Relaxed structures from a DFT study of Sb on Si's site in Si3N4 (P63/m)

They can include metastable forms and reference structures, such as a clean host or a free molecule. Learned potentials proposed many of the starting structures, and made any amorphous part.

A periodic cell (N96SbSi71, net moment 1 μB), relaxed in HSE06:
168
Lattice="0 -13.173 0 11.4082 -6.5865 0 -3.8027 6.5865 11.6245" pbc="T T T"
N 8.694 -15.472 0.726
Si 10.049 -14.346 0.727
Sb 6.842 -13.762 0.724
N 5.047 -12.802 0.723
N 1.349 -11.202 0.726
N 8.98 -11.169 0.726
Si -0.227 -10.5 0.727
Si 7.375 -10.483 0.723
N 0.011 -8.788 0.728
N 4.807 -8.75 0.725
N 7.595 -8.779 0.723
Si 1.585 -8.083 0.729
Si 9.197 -8.134 0.724
Si 6.217 -7.744 0.724
N 1.375 -6.369 0.728
N 9.048 -6.41 0.726
N 5.178 -4.65 0.726
Si 3.599 -3.937 0.727
N 3.717 -2.224 0.727
N 0.945 -2.129 0.726
Si 2.384 -1.14 0.726
N 10.384 -17.589 2.187
Si 7.9 -15.958 2.238
N 6.425 -15.088 2.242
N 2.367 -13.364 2.179
N 9.972 -13.391 2.178
Si 5.089 -11.929 2.188
Si 9.809 -11.651 2.176
Si 2.172 -11.643 2.184
N 6.56 -10.977 2.184
N 3.729 -10.908 2.211
Si 3.989 -9.212 2.183
N 10.011 -8.579 2.192
N 2.421 -8.504 2.181
N 6.193 -6.808 2.181
Si 9.01 -5.477 2.184
Si 1.372 -5.428 2.185
Si 6.011 -5.087 2.175
N 7.619 -4.461 2.19
N -0.008 -4.391 2.183
N 2.792 -4.44 2.183
Si 0.195 -2.671 2.18
N 3.829 -2.192 3.534
Si 5.436 -14.668 3.569
Si 10.048 -14.336 3.645
N 5.185 -12.941 3.605
N 1.353 -11.208 3.644
N 8.971 -11.214 3.631
Si -0.223 -10.493 3.645
Si 7.388 -10.501 3.635
N 0.018 -8.781 3.636
N 7.599 -8.788 3.644
N 4.813 -8.749 3.634
Si 1.595 -8.092 3.644
Si 9.191 -8.122 3.645
Si 6.224 -7.745 3.637
N 1.393 -6.373 3.64
N 9.032 -6.397 3.647
N 5.189 -4.615 3.628
Si 3.604 -3.913 3.618
N 1.025 -2.179 3.628
Si 2.431 -1.154 3.613
N 8.72 -15.436 3.673
Si 5.178 -12.02 5.078
Si 2.208 -11.658 5.084
N 3.798 -10.977 5.086
N 6.582 -11.001 5.085
Si 4.009 -9.261 5.084
N 2.428 -8.549 5.094
N -1.406 -6.794 5.091
N 6.202 -6.791 5.086
Si 1.381 -5.423 5.088
Si 8.989 -5.434 5.093
Si -1.591 -5.068 5.085
Si 6.018 -5.067 5.085
N -0.001 -4.388 5.085
N 2.789 -4.402 5.074
N 7.607 -4.394 5.093
Si 0.216 -2.674 5.084
Si 7.825 -2.677 5.095
N -1.374 -1.98 5.093
N 6.242 -1.951 5.062
N 2.403 -0.212 5.074
N -1.017 2.173 5.101
N 8.628 -15.347 6.549
N 5.209 -12.971 6.529
N 1.376 -11.209 6.541
N 8.979 -11.211 6.537
Si -0.206 -10.499 6.548
Si 7.394 -10.503 6.535
N 4.822 -8.762 6.529
N 7.607 -8.785 6.542
Si 9.198 -8.107 6.543
Si -1.376 -7.743 6.548
Si 6.226 -7.744 6.537
N 1.411 -6.376 6.539
N 9.019 -6.381 6.546
N 5.177 -4.619 6.536
Si 3.594 -3.912 6.53
N 1.023 -2.175 6.536
N 3.809 -2.197 6.508
Si 5.403 -1.521 6.515
Si 2.428 -1.156 6.529
N 0.007 -8.782 6.564
Si 1.6 -8.101 6.556
Si 5.184 -12.024 7.982
N 3.803 -10.981 7.985
N 6.586 -11.006 7.982
Si 4.021 -9.264 7.982
N 2.439 -8.535 8.009
N -1.397 -6.798 8.002
N 6.195 -6.792 7.99
Si 1.377 -5.431 7.993
Si -1.594 -5.07 7.992
Si 6.013 -5.067 7.991
N -0.004 -4.389 7.986
N 2.781 -4.41 7.982
N 7.604 -4.388 7.993
Si 0.211 -2.674 7.987
Si 7.818 -2.673 7.996
N -1.371 -1.964 7.994
N 6.229 -1.98 7.976
N 2.401 -0.208 7.984
Si -2.421 1.163 7.994
Si 2.216 1.517 7.99
N -1.013 2.185 8.005
Si 7.382 -10.494 9.434
N 4.917 -8.85 9.404
N 7.624 -8.781 9.449
Si 6.245 -7.75 9.435
N -2.449 -4.621 9.433
N 5.168 -4.626 9.444
Si 3.585 -3.914 9.435
N 1.012 -2.163 9.439
N 3.797 -2.201 9.423
Si -2.207 -1.506 9.441
Si 5.389 -1.536 9.425
Si 2.422 -1.158 9.435
N -2.409 0.213 9.442
N 5.227 0.188 9.429
N 1.386 1.97 9.447
N 0.026 -8.779 9.541
Si 1.633 -8.081 9.504
Si -1.372 -7.741 9.463
N 1.385 -6.353 9.465
Si -0.198 2.673 9.46
N -2.779 4.408 9.45
Si 4.097 -9.372 10.838
N 2.622 -8.501 10.831
N 3.816 -11.048 10.887
N 6.581 -11.003 10.892
N -1.435 -6.777 10.898
N 6.169 -6.804 10.901
Si 1.286 -5.342 10.884
Si -1.631 -5.056 10.892
Si 6.006 -5.064 10.9
N 2.758 -4.39 10.887
N 7.598 -4.391 10.895
N -0.073 -4.322 10.862
Si 7.799 -2.671 10.897
Si 0.187 -2.626 10.891
N 6.207 -1.992 10.881
N -1.38 -1.917 10.902
N 2.391 -0.222 10.892
Si 5.207 1.109 10.892
Si -2.43 1.159 10.896
Si 2.208 1.499 10.9
N -1.011 2.148 10.896

A periodic cell (N96SbSi71, charge -1), relaxed in HSE06:
168
Lattice="0 -13.173 0 11.4082 -6.5865 0 -3.8027 6.5865 11.6245" pbc="T T T"
N 8.64 -15.37 0.713
Si 5.508 -14.726 0.717
Si 10.026 -14.323 0.707
Sb 2.612 -13.974 0.744
N 5.374 -12.985 0.72
N 1.39 -11.171 0.726
N 8.99 -11.185 0.713
Si -0.198 -10.491 0.725
Si 7.406 -10.488 0.721
N 0.002 -8.77 0.719
N 4.837 -8.773 0.739
N 7.63 -8.776 0.733
Si 1.6 -8.107 0.729
Si 9.234 -8.113 0.727
Si 6.24 -7.749 0.746
N 1.416 -6.382 0.727
N 9.056 -6.385 0.725
N 5.198 -4.7 0.736
Si 3.632 -3.956 0.727
N 3.986 -2.307 0.708
N 1.041 -2.186 0.728
N 9.975 -13.366 2.148
N 10.409 -17.575 2.19
Si 7.843 -15.876 2.174
N 6.278 -15.154 2.202
Si 5.206 -12.022 2.166
Si 9.826 -11.637 2.163
N 3.808 -11 2.184
N 6.591 -10.976 2.174
Si 4.021 -9.281 2.184
N 2.441 -8.555 2.18
N 10.058 -8.56 2.191
N 6.214 -6.808 2.201
Si 1.389 -5.43 2.179
Si 9.018 -5.441 2.182
Si 6.029 -5.085 2.19
N 0.009 -4.394 2.179
N 2.797 -4.42 2.176
N 7.625 -4.415 2.176
Si 0.252 -2.67 2.186
Si 2.169 -11.605 2.257
N 1.935 -13.242 2.611
N 8.639 -15.371 3.621
Si 5.381 -14.694 3.622
Si 10.01 -14.313 3.591
N 5.22 -12.966 3.622
N 8.982 -11.193 3.612
Si 7.399 -10.492 3.626
N 4.829 -8.774 3.636
N 7.619 -8.781 3.645
N -0.017 -8.742 3.615
Si 1.593 -8.112 3.631
Si 9.218 -8.114 3.639
Si 6.232 -7.754 3.644
N 1.416 -6.383 3.63
N 9.033 -6.388 3.637
N 5.172 -4.599 3.626
Si 3.577 -3.881 3.625
N 3.766 -2.15 3.634
N 1.405 -11.004 3.717
Si -0.217 -10.453 3.655
N 1.03 -2.284 3.699
Si 2.326 -1.139 3.788
N -1.447 -6.79 5.03
Si 5.18 -12.019 5.079
Si 2.199 -11.631 5.124
N 3.804 -10.98 5.1
N 6.583 -10.995 5.073
Si 4.01 -9.265 5.084
N 2.439 -8.534 5.088
N 6.185 -6.793 5.086
Si 1.385 -5.44 5.084
Si 8.987 -5.433 5.085
Si -1.607 -5.07 5.067
Si 6.001 -5.066 5.077
N -0.013 -4.426 5.114
N 2.784 -4.41 5.083
N 7.596 -4.403 5.066
Si 0.201 -2.718 5.126
Si 7.805 -2.688 5.061
N -1.371 -1.981 5.102
N 6.218 -1.979 5.074
N -1.026 2.182 5.096
N 2.369 -0.187 5.226
N 8.617 -15.375 6.503
N 5.222 -12.97 6.534
N 8.97 -11.18 6.505
Si -0.216 -10.493 6.55
Si 7.387 -10.489 6.525
N -0.007 -8.777 6.51
N 4.82 -8.769 6.535
N 7.601 -8.773 6.543
Si 1.59 -8.106 6.535
Si 9.199 -8.106 6.545
Si -1.399 -7.75 6.458
Si 6.216 -7.741 6.537
N 1.418 -6.383 6.541
N 9.02 -6.382 6.537
N 5.168 -4.615 6.529
Si 3.583 -3.912 6.537
Si 5.389 -1.524 6.532
N 1.372 -11.18 6.582
N 1.02 -2.204 6.575
N 3.795 -2.196 6.558
Si 2.408 -1.161 6.619
N -1.439 -6.779 7.855
Si 5.187 -12.02 7.987
N 3.8 -10.986 7.998
N 6.578 -10.985 7.978
Si 4.011 -9.269 7.984
N 2.425 -8.561 7.987
N 6.17 -6.79 7.982
Si 1.376 -5.435 7.994
Si -1.607 -5.052 7.96
Si 6.004 -5.07 7.977
N -0.004 -4.4 7.999
N 2.783 -4.416 7.993
N 7.595 -4.421 7.957
Si 0.205 -2.686 8.019
Si 7.806 -2.711 7.957
N -1.365 -1.951 7.997
N 6.231 -1.984 7.976
Si -2.417 1.149 7.994
Si 2.203 1.524 8.023
N -1.019 2.177 8.001
N 2.382 -0.204 8.054
Si -1.456 -7.733 9.292
Si 7.387 -10.454 9.421
N 4.842 -8.78 9.425
N -0.025 -8.747 9.426
N 7.592 -8.743 9.445
Si 1.587 -8.11 9.44
Si 6.213 -7.723 9.436
N 1.42 -6.382 9.449
N 5.182 -4.611 9.434
N -2.406 -4.44 9.37
Si 3.598 -3.908 9.439
N 3.816 -2.197 9.447
Si 5.414 -1.528 9.44
N -2.389 0.204 9.447
N 5.234 0.199 9.437
N -2.773 4.318 9.384
N 1.026 -2.191 9.466
Si -2.209 -1.524 9.45
Si 2.429 -1.17 9.48
N 1.375 1.989 9.473
Si -0.219 2.7 9.457
N -1.78 -6.664 10.492
Si -1.623 -5.015 10.828
Si 5.215 -12.028 10.893
N 3.824 -11 10.893
N 6.604 -10.987 10.884
Si 4.046 -9.288 10.876
N 2.482 -8.566 10.859
N 6.176 -6.78 10.887
Si 1.408 -5.435 10.901
Si 6.024 -5.051 10.887
N 0.011 -4.41 10.907
N 2.792 -4.39 10.892
N 7.616 -4.393 10.89
Si 0.219 -2.693 10.915
N -1.362 -1.97 10.903
N 6.256 -1.974 10.888
N 2.413 -0.222 10.917
Si -2.415 1.156 10.899
Si 2.229 1.501 10.907
N -1.006 2.163 10.904
Si -3.549 3.918 10.895

A periodic cell (N96SbSi71, charge -1), relaxed in HSE06:
168
Lattice="0 -13.173 0 11.4082 -6.5865 0 -3.8027 6.5865 11.6245" pbc="T T T"
N 8.634 -15.393 0.727
Si 5.328 -14.719 0.726
Si 10.007 -14.353 0.727
N 5.246 -12.954 0.725
N 8.976 -11.224 0.723
N 1.452 -11.084 0.725
Si -0.202 -10.477 0.726
Si 7.398 -10.506 0.723
N 0.001 -8.775 0.725
N 7.609 -8.792 0.725
N 4.831 -8.719 0.725
Si 1.601 -8.117 0.726
Si 9.197 -8.131 0.723
Si 6.249 -7.724 0.724
N 1.417 -6.404 0.726
N 8.987 -6.398 0.724
N 5.161 -4.709 0.727
Si 3.598 -3.845 0.726
N 0.95 -2.412 0.723
N 3.866 -2.245 0.726
Sb 0.923 -0.383 0.724
N 10.416 -17.607 2.176
Si 7.803 -15.849 2.183
N 6.259 -15.108 2.187
N 9.953 -13.415 2.178
Si 5.204 -12.024 2.167
Si 9.787 -11.702 2.18
Si 2.268 -11.529 2.241
N 6.6 -10.991 2.181
N 3.859 -10.932 2.192
Si 4.042 -9.221 2.183
N 2.437 -8.558 2.185
N 10.029 -8.593 2.185
N 6.23 -6.799 2.193
Si 1.406 -5.465 2.183
Si 8.982 -5.436 2.174
Si 6.006 -5.074 2.171
N -0.025 -4.494 2.214
N 2.78 -4.436 2.181
N 7.606 -4.396 2.184
Si 0.183 -2.808 2.19
N 2.254 -13.238 2.256
N 8.632 -15.376 3.641
Si 5.386 -14.692 3.614
Si 10.011 -14.336 3.641
N 5.202 -12.96 3.629
N 8.971 -11.218 3.631
Si -0.214 -10.478 3.643
Si 7.395 -10.499 3.634
N -0.009 -8.768 3.628
N 7.613 -8.785 3.647
N 4.828 -8.738 3.646
Si 1.593 -8.118 3.643
Si 9.203 -8.112 3.634
Si 6.241 -7.736 3.642
N 1.419 -6.4 3.645
N 9.027 -6.385 3.63
N 5.174 -4.61 3.629
Si 3.581 -3.895 3.609
N 1.008 -2.209 3.607
N 3.786 -2.175 3.637
Si 2.396 -1.139 3.579
N 1.404 -11.073 3.674
Si 5.179 -12.018 5.081
Si 2.206 -11.643 5.099
N 3.804 -10.974 5.094
N 6.582 -10.994 5.085
Si 4.014 -9.258 5.092
N 2.433 -8.551 5.098
N -1.42 -6.795 5.088
N 6.204 -6.786 5.093
Si 1.387 -5.434 5.084
Si 8.986 -5.432 5.083
Si -1.59 -5.07 5.08
Si 6.007 -5.06 5.079
N 0.001 -4.396 5.086
N 2.784 -4.407 5.079
N 7.603 -4.395 5.087
Si 0.218 -2.679 5.076
Si 7.81 -2.678 5.087
N -1.369 -1.973 5.085
N 6.227 -1.968 5.079
N 2.364 -0.2 5.071
N -1.017 2.173 5.089
N 8.622 -15.354 6.539
N 5.213 -12.967 6.536
N 8.979 -11.198 6.524
Si -0.214 -10.493 6.548
Si 7.394 -10.497 6.534
N -0.004 -8.776 6.535
N 4.823 -8.761 6.543
N 7.607 -8.781 6.542
Si 1.589 -8.104 6.548
Si 9.201 -8.106 6.535
Si 6.225 -7.74 6.541
N 1.407 -6.379 6.542
N 9.018 -6.381 6.535
N 5.174 -4.613 6.536
Si 3.587 -3.906 6.529
N 1.023 -2.176 6.53
N 3.801 -2.19 6.535
Si 5.394 -1.521 6.53
Si 2.421 -1.145 6.52
N 1.372 -11.196 6.552
Si -1.388 -7.737 6.551
Si 5.181 -12.02 7.989
N 3.801 -10.98 7.991
N 6.589 -11.002 7.989
Si 4.005 -9.263 7.994
N 2.424 -8.552 7.999
N -1.442 -6.789 8
N 6.189 -6.792 7.993
Si 1.379 -5.431 7.994
Si -1.594 -5.059 7.978
Si 6.013 -5.067 7.986
N 0.001 -4.388 7.982
N 2.78 -4.407 7.986
N 7.605 -4.397 7.984
Si 0.216 -2.672 7.982
Si 7.821 -2.679 7.994
N -1.367 -1.966 7.981
N 6.233 -1.973 7.983
N 2.402 -0.199 7.98
Si -2.416 1.153 7.992
Si 2.205 1.525 8.002
N -1.02 2.181 7.997
Si 7.392 -10.478 9.434
N -0.017 -8.761 9.438
N 4.83 -8.788 9.438
N 7.596 -8.768 9.446
Si 6.209 -7.749 9.44
N 1.399 -6.373 9.446
N 5.168 -4.631 9.438
N -2.399 -4.486 9.401
Si 3.592 -3.912 9.436
N 1.027 -2.153 9.428
N 3.81 -2.199 9.428
Si -2.209 -1.532 9.434
Si 5.399 -1.526 9.436
Si 2.439 -1.149 9.429
N -2.383 0.187 9.431
N 5.224 0.201 9.443
Si 1.582 -8.105 9.463
Si -1.409 -7.727 9.493
N 1.371 1.977 9.451
Si -0.222 2.692 9.468
N -2.796 4.377 9.464
N -1.55 -6.652 10.816
Si -1.534 -4.943 10.834
Si 5.179 -12.023 10.899
N 3.803 -10.983 10.892
N 6.614 -11.021 10.899
Si 4 -9.262 10.896
N 2.456 -8.521 10.89
N 6.15 -6.828 10.9
Si 1.402 -5.437 10.908
Si 5.984 -5.115 10.89
N 7.581 -4.494 10.858
N 2.797 -4.404 10.891
N 0.057 -4.345 10.883
Si 7.788 -2.807 10.881
Si 0.24 -2.635 10.892
N -1.365 -1.972 10.891
N 6.226 -2.006 10.886
N 2.427 -0.213 10.881
Si -2.397 1.122 10.893
Si 2.203 1.512 10.908
N -1.023 2.151 10.895

A periodic cell (N96SbSi71, charge -2, net moment 1 μB), relaxed in HSE06:
168
Lattice="0 -13.173 0 11.4082 -6.5865 0 -3.8027 6.5865 11.6245" pbc="T T T"
N 8.635 -15.382 0.73
Si 5.333 -14.714 0.729
Si 10.008 -14.34 0.73
N 5.262 -12.951 0.729
N 8.968 -11.227 0.728
N 1.448 -11.083 0.728
Si -0.195 -10.466 0.729
Si 7.387 -10.512 0.727
N 0.002 -8.761 0.728
N 7.585 -8.797 0.728
N 4.818 -8.7 0.727
Si 9.175 -8.151 0.726
Si 1.599 -8.1 0.728
Si 6.239 -7.72 0.726
N 1.405 -6.388 0.727
N 8.982 -6.407 0.727
N 5.164 -4.724 0.727
Si 3.603 -3.854 0.727
N 0.934 -2.405 0.725
N 3.889 -2.265 0.726
Sb 0.737 -0.353 0.717
N 10.399 -17.575 2.176
Si 7.809 -15.846 2.186
N 6.266 -15.106 2.192
N 9.956 -13.403 2.183
N 2.39 -13.244 2.241
Si 5.186 -12.024 2.172
Si 9.792 -11.685 2.187
Si 2.277 -11.574 2.23
N 6.592 -10.99 2.188
N 3.857 -10.915 2.192
Si 4.034 -9.214 2.183
N 9.982 -8.64 2.19
N 2.436 -8.537 2.186
N 6.232 -6.798 2.197
Si 1.396 -5.448 2.186
Si 8.99 -5.436 2.174
Si 6.011 -5.074 2.172
N -0.026 -4.471 2.228
N 2.785 -4.44 2.184
N 7.61 -4.396 2.185
Si 0.185 -2.767 2.191
N 8.634 -15.369 3.646
Si 5.389 -14.69 3.617
Si 10.015 -14.33 3.644
N 5.223 -12.957 3.639
N 8.966 -11.219 3.642
Si -0.207 -10.478 3.638
Si 7.39 -10.499 3.639
N -0.007 -8.765 3.632
N 4.822 -8.729 3.648
Si 1.592 -8.109 3.644
Si 9.195 -8.117 3.635
Si 6.237 -7.734 3.646
N 1.412 -6.391 3.647
N 9.029 -6.386 3.63
N 5.177 -4.611 3.63
Si 3.583 -3.89 3.61
N 1.017 -2.193 3.613
N 3.796 -2.178 3.649
Si 2.416 -1.117 3.553
N 1.402 -11.085 3.664
N 7.603 -8.784 3.661
Si 5.181 -12.017 5.086
Si 2.207 -11.65 5.089
N 3.805 -10.973 5.096
N 6.581 -10.988 5.095
Si 4.013 -9.257 5.091
N 2.433 -8.547 5.098
N -1.417 -6.791 5.094
N 6.205 -6.782 5.097
Si 1.385 -5.428 5.087
Si 8.991 -5.43 5.081
Si -1.59 -5.066 5.088
Si 6.01 -5.056 5.08
N 0.001 -4.388 5.093
N 2.787 -4.408 5.081
N 7.607 -4.393 5.087
Si 0.225 -2.669 5.072
Si 7.813 -2.675 5.091
N -1.371 -1.972 5.087
N 6.231 -1.967 5.085
N 2.371 -0.201 5.077
N -1.014 2.176 5.087
N 8.625 -15.351 6.543
N 5.218 -12.966 6.543
N 1.376 -11.193 6.548
N 8.98 -11.197 6.535
Si -0.21 -10.492 6.547
Si 7.397 -10.495 6.543
N -0.002 -8.776 6.533
N 4.824 -8.758 6.544
N 7.608 -8.777 6.548
Si 1.59 -8.102 6.549
Si 9.203 -8.103 6.536
Si 6.226 -7.737 6.544
N 1.409 -6.377 6.542
N 9.019 -6.378 6.535
N 5.175 -4.61 6.537
Si 3.587 -3.902 6.53
N 1.022 -2.173 6.534
N 3.802 -2.188 6.539
Si 5.396 -1.521 6.534
Si 2.421 -1.143 6.518
Si -1.386 -7.734 6.558
Si 5.186 -12.019 7.997
N 3.805 -10.978 7.993
N 6.59 -10.997 7.997
Si 4.009 -9.261 7.995
N 2.428 -8.551 7.997
N -1.434 -6.79 8.001
N 6.191 -6.788 7.994
Si 1.378 -5.429 7.996
Si -1.595 -5.065 7.994
Si 6.014 -5.061 7.989
N 0.001 -4.387 7.988
N 2.778 -4.403 7.983
N 7.606 -4.389 7.982
Si 0.214 -2.672 7.984
Si 7.828 -2.669 8.004
N -1.368 -1.961 7.984
N 6.232 -1.974 7.988
N 2.402 -0.196 7.98
Si -2.416 1.16 7.992
Si 2.207 1.528 7.999
N -1.015 2.179 7.996
Si 7.398 -10.478 9.446
N -0.008 -8.764 9.43
N 4.831 -8.781 9.438
N 7.598 -8.764 9.447
Si 6.212 -7.743 9.444
N 1.417 -6.371 9.444
N 5.162 -4.633 9.436
N -2.401 -4.498 9.417
Si 3.586 -3.912 9.439
N 3.799 -2.198 9.421
N 1.019 -2.144 9.43
Si -2.21 -1.523 9.437
Si 5.39 -1.533 9.44
Si 2.434 -1.147 9.428
N -2.39 0.195 9.43
N 5.227 0.199 9.449
N 1.375 1.977 9.45
Si 1.586 -8.102 9.465
Si -1.39 -7.705 9.525
Si -0.218 2.696 9.468
N -2.787 4.391 9.464
N -1.423 -6.657 10.84
N 7.579 -4.472 10.849
Si 5.188 -12.023 10.904
N 3.808 -10.983 10.895
N 6.595 -10.987 10.906
Si 4.005 -9.26 10.898
N 2.463 -8.519 10.89
N 6.153 -6.816 10.902
Si 1.385 -5.437 10.911
Si 5.988 -5.097 10.892
Si -1.525 -4.984 10.852
N 2.79 -4.404 10.891
N 0.055 -4.33 10.889
Si 7.787 -2.768 10.886
Si 0.232 -2.628 10.895
N 6.175 -2.059 10.886
N -1.367 -1.951 10.894
N 2.429 -0.212 10.88
Si -2.407 1.139 10.892
Si 2.208 1.512 10.907
N -1.018 2.146 10.893
